Relaxed structures: P4/mbm Ta3B2(100) on P63/mmc Ti2AlN(0001)

3 cells of Ta3B2(100) on 8 of Ti2AlN(0001), with [010] along [11-20]; the film is strained by +4.7% and −3.5% in the plane and −0.4% along its normal. The learned potential PET-MAD placed the film on the substrate, for up to three pairs of terminations. DFT then relaxed up to 6 Å on each side of the interface, with the rest of the substrate held and the rest of the film rigid, and the same atoms of each slab alone.

The interface (16 Al, 24 B, 16 N, 36 Ta and 32 Ti atoms), relaxed in r2SCAN+rVV10:
124
Lattice="5.9503 0 0 0 10.3062 0 0 0 38.4" pbc="T T F"
Al 0.001 1.715 6.916
Al 2.976 1.715 6.916
Al 1.489 4.291 6.916
Al 4.464 4.291 6.916
Al 0.001 6.868 6.916
Al 2.976 6.868 6.916
Al 1.489 9.444 6.916
Al 4.464 9.444 6.916
Ti 1.487 0.858 9.143
Ti 4.462 0.858 9.143
Ti 0 3.434 9.143
Ti 2.975 3.434 9.143
Ti 1.487 6.011 9.143
Ti 4.462 6.011 9.143
Ti 0 8.588 9.143
Ti 2.975 8.588 9.143
N 2.974 0.001 10.315
N 5.949 0.001 10.315
N 1.486 2.577 10.315
N 4.462 2.577 10.315
N 2.974 5.154 10.315
N 5.949 5.154 10.315
N 1.486 7.73 10.315
N 4.462 7.73 10.315
Ti 2.974 1.718 11.476
Ti 5.949 1.718 11.476
Ti 1.487 4.294 11.476
Ti 4.462 4.294 11.476
Ti 2.974 6.871 11.476
Ti 5.949 6.871 11.476
Ti 1.487 9.447 11.476
Ti 4.462 9.447 11.476
Al 1.488 0.859 13.683
Al 4.463 0.859 13.683
Al 0 3.435 13.683
Al 2.975 3.435 13.683
Al 1.488 6.012 13.683
Al 4.463 6.012 13.683
Al 0 8.588 13.683
Al 2.975 8.588 13.683
Ti 0.037 1.707 15.896
Ti 2.963 1.69 15.885
Ti 1.495 4.301 15.897
Ti 4.491 4.301 15.858
Ti 0.038 6.889 15.944
Ti 4.464 9.433 15.944
Ti 2.963 6.893 15.962
Ti 1.507 9.438 15.989
N 4.488 2.603 16.961
N 0.049 5.144 17.024
N 2.973 5.155 17.038
N 0.036 0.018 17.121
N 2.982 0.004 17.1
N 1.488 2.561 17.052
N 4.459 7.727 17.107
N 1.5 7.707 17.204
Ti 4.507 0.95 18.129
Ti 2.989 3.437 18.081
Ti 4.495 5.915 18.124
Ti 0.016 3.438 18.269
Ti 5.926 8.611 18.283
Ti 1.523 0.95 18.397
Ti 1.506 5.918 18.409
Ti 2.971 8.598 18.403
B 5.776 1.725 19.981
B 5.757 5.157 20.035
Ta 4.047 3.423 20.444
B 5.667 8.573 20.374
Ta 4.042 6.894 20.546
Ta 4.049 10.269 20.543
Ta 1.219 3.442 21.112
Ta 1.165 10.236 21.225
Ta 1.161 6.901 21.268
B 2.853 1.693 21.779
B 2.858 5.162 21.783
B 2.826 8.576 21.806
Ta 5.179 1.719 22.34
Ta 5.176 5.135 22.354
Ta 5.142 8.579 22.496
B 1.528 1.71 22.966
B 1.529 5.143 22.977
B 1.525 8.58 23.044
Ta 3.23 0.011 23.505
Ta 3.23 3.425 23.468
Ta 3.23 6.843 23.513
Ta 0.291 3.423 24.324
Ta 0.285 0.013 24.359
Ta 0.284 6.844 24.362
B 4.521 1.719 24.783
B 4.522 5.135 24.789
B 4.517 8.581 24.836
Ta 2.18 1.708 25.461
Ta 2.18 5.144 25.461
Ta 2.18 8.579 25.461
B 5.801 1.714 26.125
B 5.801 5.149 26.125
B 5.801 8.584 26.125
Ta 4.098 3.427 26.539
Ta 4.098 6.863 26.539
Ta 4.098 10.298 26.539
Ta 1.124 3.428 27.437
Ta 1.124 6.863 27.437
Ta 1.124 10.298 27.437
B 2.82 1.709 27.851
B 2.82 5.144 27.851
B 2.82 8.58 27.851
Ta 5.173 1.708 28.525
Ta 5.173 5.143 28.525
Ta 5.173 8.579 28.525
B 1.518 1.708 29.228
B 1.518 5.143 29.228
B 1.518 8.579 29.228
Ta 3.206 3.424 29.607
Ta 3.206 6.859 29.607
Ta 3.206 10.295 29.607
Ta 0.249 3.427 30.49
Ta 0.249 6.862 30.49
Ta 0.249 10.298 30.49
B 4.422 1.706 30.729
B 4.422 5.141 30.729
B 4.422 8.577 30.729
Ta 2.292 1.707 31.541
Ta 2.292 5.143 31.541
Ta 2.292 8.578 31.541

The strained slab of P4/mbm Ta3B2(100) alone (24 B and 36 Ta atoms), relaxed in r2SCAN+rVV10:
60
Lattice="5.9503 0 0 0 10.3062 0 0 0 25.6" pbc="T T F"
B 5.774 1.724 7.125
B 5.775 5.159 7.125
B 5.775 8.595 7.125
Ta 4.249 0.006 7.365
Ta 4.249 3.442 7.365
Ta 4.249 6.877 7.365
Ta 1.232 0.006 8.14
Ta 1.232 3.442 8.14
Ta 1.232 6.877 8.14
B 2.938 1.724 8.62
B 2.938 5.159 8.62
B 2.938 8.595 8.62
Ta 5.244 1.724 9.323
Ta 5.244 5.159 9.323
Ta 5.244 8.595 9.323
B 1.621 1.724 9.879
B 1.621 5.159 9.879
B 1.621 8.595 9.879
Ta 3.298 0.006 10.371
Ta 3.298 3.441 10.371
Ta 3.298 6.877 10.371
Ta 0.367 0.006 11.263
Ta 0.367 3.442 11.263
Ta 0.367 6.877 11.263
B 4.592 1.724 11.701
B 4.592 5.159 11.701
B 4.592 8.595 11.701
Ta 2.259 1.722 12.357
Ta 2.259 5.158 12.357
Ta 2.259 8.593 12.357
B 5.88 1.728 13.022
B 5.88 5.163 13.022
B 5.88 8.599 13.022
Ta 4.176 0.006 13.435
Ta 4.176 3.442 13.435
Ta 4.176 6.877 13.435
Ta 1.203 0.007 14.333
Ta 1.203 3.442 14.333
Ta 1.203 6.877 14.333
B 2.899 1.723 14.747
B 2.899 5.159 14.747
B 2.899 8.594 14.747
Ta 5.252 1.722 15.421
Ta 5.252 5.157 15.421
Ta 5.252 8.593 15.421
B 1.597 1.722 16.125
B 1.597 5.157 16.125
B 1.597 8.593 16.125
Ta 3.285 0.003 16.503
Ta 3.285 3.438 16.503
Ta 3.285 6.873 16.503
Ta 0.328 0.006 17.386
Ta 0.328 3.442 17.386
Ta 0.328 6.877 17.386
B 4.501 1.721 17.625
B 4.501 5.156 17.625
B 4.501 8.591 17.625
Ta 2.371 1.722 18.437
Ta 2.371 5.157 18.437
Ta 2.371 8.592 18.437

The interface (16 Al, 24 B, 16 N, 36 Ta and 32 Ti atoms), relaxed in r2SCAN+rVV10:
124
Lattice="5.9503 0 0 0 10.3062 0 0 0 38.4" pbc="T T F"
Al 0.001 1.715 7.05
Al 2.976 1.715 7.05
Al 1.489 4.291 7.05
Al 4.464 4.291 7.05
Al 0.001 6.868 7.05
Al 2.976 6.868 7.05
Al 1.489 9.444 7.05
Al 4.464 9.444 7.05
Ti 1.487 0.858 9.277
Ti 4.462 0.858 9.277
Ti 0 3.434 9.277
Ti 2.975 3.434 9.277
Ti 1.487 6.011 9.277
Ti 4.462 6.011 9.277
Ti 0 8.588 9.277
Ti 2.975 8.588 9.277
N 2.974 0.001 10.449
N 5.949 0.001 10.449
N 1.486 2.577 10.449
N 4.462 2.577 10.449
N 2.974 5.154 10.449
N 5.949 5.154 10.449
N 1.486 7.73 10.449
N 4.462 7.73 10.449
Ti 2.974 1.718 11.61
Ti 5.949 1.718 11.61
Ti 1.487 4.294 11.61
Ti 4.462 4.294 11.61
Ti 2.974 6.871 11.61
Ti 5.949 6.871 11.61
Ti 1.487 9.447 11.61
Ti 4.462 9.447 11.61
Al 1.488 0.859 13.817
Al 4.463 0.859 13.817
Al 0 3.435 13.817
Al 2.975 3.435 13.817
Al 1.488 6.012 13.817
Al 4.463 6.012 13.817
Al 0 8.588 13.817
Al 2.975 8.588 13.817
Ti 2.966 1.707 16.049
Ti 4.488 4.276 16.029
Ti 2.948 6.871 16.01
Ti 0.012 1.718 16.092
Ti 1.468 4.291 16.056
Ti 0.009 6.859 16.051
Ti 1.461 9.447 16.077
Ti 4.481 9.444 16.062
N 2.957 5.205 17.12
N 1.486 2.563 17.25
N 4.468 2.588 17.201
N 0.011 5.11 17.217
N 1.438 7.699 17.221
N 4.495 7.731 17.175
N 2.963 10.286 17.183
N 0.011 0.003 17.273
Ti 2.965 3.535 18.244
Ti 4.432 0.87 18.341
Ti 4.467 6.018 18.252
Ti 2.967 8.455 18.263
Ti 1.532 0.853 18.473
Ti 0.019 3.409 18.532
Ti 1.381 5.993 18.518
Ti 0.029 8.61 18.525
Ta 3.237 2.472 20.53
B 1.589 4.269 20.529
Ta 3.155 6.058 20.486
Ta 3.245 9.564 20.535
B 1.602 7.818 20.609
B 1.677 0.867 20.913
Ta 5.341 0.888 21.147
Ta 5.21 4.367 21.137
Ta 5.223 7.681 21.143
B 2.899 4.283 22.024
B 2.897 7.787 22.052
B 2.929 0.871 22.154
Ta 1.149 6.026 22.416
Ta 1.13 2.636 22.451
Ta 1.126 9.431 22.46
Ta 4.183 2.604 23.32
Ta 4.178 6.031 23.304
Ta 4.184 9.456 23.324
B 5.847 0.879 23.718
B 5.848 4.325 23.705
B 5.85 7.735 23.708
Ta 2.241 0.878 24.422
Ta 2.238 4.317 24.393
Ta 2.238 7.743 24.4
B 4.572 0.878 25.039
B 4.566 4.316 25.035
B 4.567 7.744 25.037
Ta 0.323 2.596 25.487
Ta 0.323 6.031 25.487
Ta 0.323 9.466 25.487
Ta 3.3 2.594 26.384
Ta 3.3 6.03 26.384
Ta 3.3 9.465 26.384
B 1.598 0.876 26.818
B 1.598 4.312 26.818
B 1.598 7.747 26.818
Ta 5.225 0.876 27.452
Ta 5.225 4.312 27.452
Ta 5.225 7.747 27.452
B 2.893 0.878 28.134
B 2.893 4.314 28.134
B 2.893 7.749 28.134
Ta 1.202 2.594 28.578
Ta 1.202 6.029 28.578
Ta 1.202 9.465 28.578
Ta 4.165 2.595 29.406
Ta 4.165 6.03 29.406
Ta 4.165 9.465 29.406
B 5.941 0.876 29.808
B 5.941 4.312 29.808
B 5.941 7.747 29.808
Ta 2.271 0.873 30.687
Ta 2.271 4.309 30.687
Ta 2.271 7.744 30.687
B 4.642 0.877 30.997
B 4.642 4.312 30.997
B 4.642 7.748 30.997
Ta 0.153 2.594 31.45
Ta 0.153 6.029 31.45
Ta 0.153 9.465 31.45

The strained slab of P4/mbm Ta3B2(100) alone (24 B and 36 Ta atoms), relaxed in r2SCAN+rVV10:
60
Lattice="5.9503 0 0 0 10.3062 0 0 0 25.6" pbc="T T F"
Ta 3.121 2.59 7.283
Ta 3.121 6.026 7.283
Ta 3.122 9.461 7.283
B 1.69 0.873 7.731
B 1.69 4.308 7.731
B 1.69 7.743 7.731
Ta 5.25 0.873 8.032
Ta 5.25 4.308 8.031
Ta 5.25 7.743 8.031
B 2.975 0.873 8.937
B 2.975 4.308 8.937
B 2.975 7.743 8.937
Ta 1.137 2.59 9.322
Ta 1.137 6.026 9.322
Ta 1.137 9.461 9.322
Ta 4.165 2.59 10.158
Ta 4.165 6.026 10.158
Ta 4.165 9.461 10.158
B 5.827 0.873 10.579
B 5.827 4.308 10.579
B 5.827 7.743 10.579
Ta 2.224 0.873 11.272
Ta 2.224 4.308 11.272
Ta 2.224 7.743 11.272
B 4.552 0.872 11.907
B 4.552 4.308 11.907
B 4.552 7.743 11.907
Ta 0.304 2.591 12.352
Ta 0.304 6.026 12.352
Ta 0.304 9.462 12.352
Ta 3.28 2.589 13.249
Ta 3.28 6.025 13.249
Ta 3.28 9.46 13.249
B 1.579 0.871 13.684
B 1.579 4.307 13.684
B 1.579 7.742 13.684
Ta 5.206 0.871 14.317
Ta 5.206 4.307 14.317
Ta 5.206 7.742 14.317
B 2.874 0.873 15
B 2.874 4.309 15
B 2.874 7.744 15
Ta 1.183 2.589 15.443
Ta 1.183 6.024 15.443
Ta 1.183 9.46 15.443
Ta 4.146 2.59 16.271
Ta 4.146 6.025 16.271
Ta 4.146 9.46 16.271
B 5.922 0.871 16.674
B 5.922 4.307 16.674
B 5.922 7.742 16.674
Ta 2.252 0.869 17.552
Ta 2.252 4.304 17.552
Ta 2.252 7.739 17.552
B 4.623 0.872 17.863
B 4.623 4.308 17.863
B 4.623 7.743 17.863
Ta 0.134 2.589 18.315
Ta 0.134 6.024 18.315
Ta 0.134 9.46 18.315

The interface (16 Al, 24 B, 16 N, 36 Ta and 32 Ti atoms), relaxed in r2SCAN+rVV10:
124
Lattice="5.9503 0 0 0 10.3062 0 0 0 38.4" pbc="T T F"
Al 0.001 1.715 6.986
Al 2.976 1.715 6.986
Al 1.489 4.291 6.986
Al 4.464 4.291 6.986
Al 0.001 6.868 6.986
Al 2.976 6.868 6.986
Al 1.489 9.444 6.986
Al 4.464 9.444 6.986
Ti 1.487 0.858 9.213
Ti 4.462 0.858 9.213
Ti 0 3.434 9.213
Ti 2.975 3.434 9.213
Ti 1.487 6.011 9.213
Ti 4.462 6.011 9.213
Ti 0 8.588 9.213
Ti 2.975 8.588 9.213
N 2.974 0.001 10.385
N 5.949 0.001 10.385
N 1.486 2.577 10.385
N 4.462 2.577 10.385
N 2.974 5.154 10.385
N 5.949 5.154 10.385
N 1.486 7.73 10.385
N 4.462 7.73 10.385
Ti 2.974 1.718 11.546
Ti 5.949 1.718 11.546
Ti 1.487 4.294 11.546
Ti 4.462 4.294 11.546
Ti 2.974 6.871 11.546
Ti 5.949 6.871 11.546
Ti 1.487 9.447 11.546
Ti 4.462 9.447 11.546
Al 1.488 0.859 13.752
Al 4.463 0.859 13.752
Al 0 3.435 13.752
Al 2.975 3.435 13.752
Al 1.488 6.012 13.752
Al 4.463 6.012 13.752
Al 0 8.588 13.752
Al 2.975 8.588 13.752
Ti 0.002 1.708 16.001
Ti 2.979 1.692 15.967
Ti 1.446 4.304 15.968
Ti 4.487 4.286 15.987
Ti 2.974 6.867 15.967
Ti 5.95 6.879 16.037
Ti 1.462 9.448 16.022
Ti 4.51 9.436 16.02
N 2.968 0.022 17.089
N 4.508 2.535 17.141
N 1.449 2.587 17.087
N 2.962 5.195 17.093
N 5.921 5.139 17.189
N 1.481 7.714 17.16
N 4.523 7.732 17.191
N 0.003 10.277 17.23
Ti 2.985 3.436 18.055
Ti 3.012 8.575 18.186
Ti 4.457 0.846 18.343
Ti 1.387 0.935 18.368
Ti 1.446 5.961 18.353
Ti 4.424 6.041 18.36
Ti 5.935 3.443 18.531
Ti 0.179 8.594 18.651
Ta 2.412 3.61 20.293
Ta 2.675 6.993 20.33
Ta 2.675 10.254 20.295
B 0.325 6.93 20.615
B 0.348 0.065 20.683
B 0.303 3.478 20.967
Ta 4.592 1.854 21.151
Ta 4.621 5.132 21.197
Ta 4.587 8.649 21.256
Ta 1.594 1.748 22.156
Ta 1.595 5.234 22.19
Ta 1.565 8.65 22.16
B 3.314 0.071 22.588
B 3.303 3.491 22.57
B 3.323 6.922 22.607
Ta 5.621 0.07 23.181
Ta 5.618 3.481 23.238
Ta 5.627 6.929 23.188
B 2.011 0.054 23.902
B 2.012 3.49 23.905
B 2.021 6.94 23.915
Ta 3.713 1.773 24.313
Ta 3.72 5.211 24.321
Ta 3.726 8.649 24.319
Ta 0.743 1.772 25.215
Ta 0.742 5.214 25.218
Ta 0.741 8.649 25.211
B 4.994 0.058 25.638
B 4.994 3.493 25.638
B 4.994 6.929 25.638
Ta 2.665 0.059 26.3
Ta 2.665 3.494 26.3
Ta 2.665 6.929 26.3
B 0.339 0.061 26.946
B 0.339 3.496 26.946
B 0.339 6.932 26.946
Ta 4.57 1.777 27.39
Ta 4.57 5.213 27.39
Ta 4.57 8.648 27.39
Ta 1.63 1.776 28.268
Ta 1.63 5.212 28.268
Ta 1.63 8.647 28.268
B 3.321 0.058 28.743
B 3.321 3.494 28.743
B 3.321 6.929 28.743
Ta 5.657 0.058 29.319
Ta 5.657 3.494 29.319
Ta 5.657 6.929 29.319
B 2 0.054 30.018
B 2 3.49 30.018
B 2 6.925 30.018
Ta 3.705 1.776 30.503
Ta 3.705 5.211 30.503
Ta 3.705 8.646 30.503
Ta 0.694 1.777 31.303
Ta 0.694 5.212 31.303
Ta 0.694 8.647 31.303
B 5.105 0.06 31.491
B 5.105 3.495 31.491
B 5.105 6.931 31.491

The strained slab of P4/mbm Ta3B2(100) alone (24 B and 36 Ta atoms), relaxed in r2SCAN+rVV10:
60
Lattice="5.9503 0 0 0 10.3062 0 0 0 25.6" pbc="T T F"
Ta 2.949 3.428 7.143
Ta 2.949 6.864 7.143
Ta 2.949 10.299 7.143
B 0.831 3.429 7.952
B 0.831 6.864 7.952
B 0.831 10.299 7.952
Ta 5.019 1.711 8.166
Ta 5.019 5.146 8.166
Ta 5.019 8.582 8.166
Ta 2.041 1.711 9.104
Ta 2.041 5.146 9.104
Ta 2.041 8.582 9.104
B 3.74 3.428 9.44
B 3.74 6.864 9.44
B 3.74 10.299 9.44
Ta 0.075 3.429 10.173
Ta 0.075 6.864 10.173
Ta 0.075 10.299 10.173
B 2.437 3.429 10.857
B 2.437 6.864 10.857
B 2.437 10.299 10.857
Ta 4.139 1.711 11.267
Ta 4.139 5.146 11.267
Ta 4.139 8.582 11.267
Ta 1.165 1.711 12.16
Ta 1.165 5.146 12.16
Ta 1.165 8.582 12.16
B 5.409 3.428 12.585
B 5.409 6.863 12.585
B 5.409 10.298 12.585
Ta 3.08 3.428 13.246
Ta 3.08 6.864 13.246
Ta 3.08 10.299 13.246
B 0.754 3.431 13.892
B 0.754 6.866 13.892
B 0.754 10.301 13.892
Ta 4.985 1.712 14.336
Ta 4.985 5.147 14.336
Ta 4.985 8.583 14.336
Ta 2.045 1.711 15.214
Ta 2.045 5.146 15.214
Ta 2.045 8.581 15.214
B 3.736 3.428 15.69
B 3.736 6.863 15.69
B 3.736 10.299 15.69
Ta 0.122 3.428 16.265
Ta 0.122 6.863 16.265
Ta 0.122 10.299 16.265
B 2.415 3.424 16.965
B 2.415 6.86 16.965
B 2.415 10.295 16.965
Ta 4.119 1.71 17.449
Ta 4.119 5.145 17.449
Ta 4.119 8.581 17.449
Ta 1.109 1.711 18.25
Ta 1.109 5.146 18.25
Ta 1.109 8.582 18.25
B 5.52 3.43 18.438
B 5.52 6.865 18.438
B 5.52 10.3 18.438
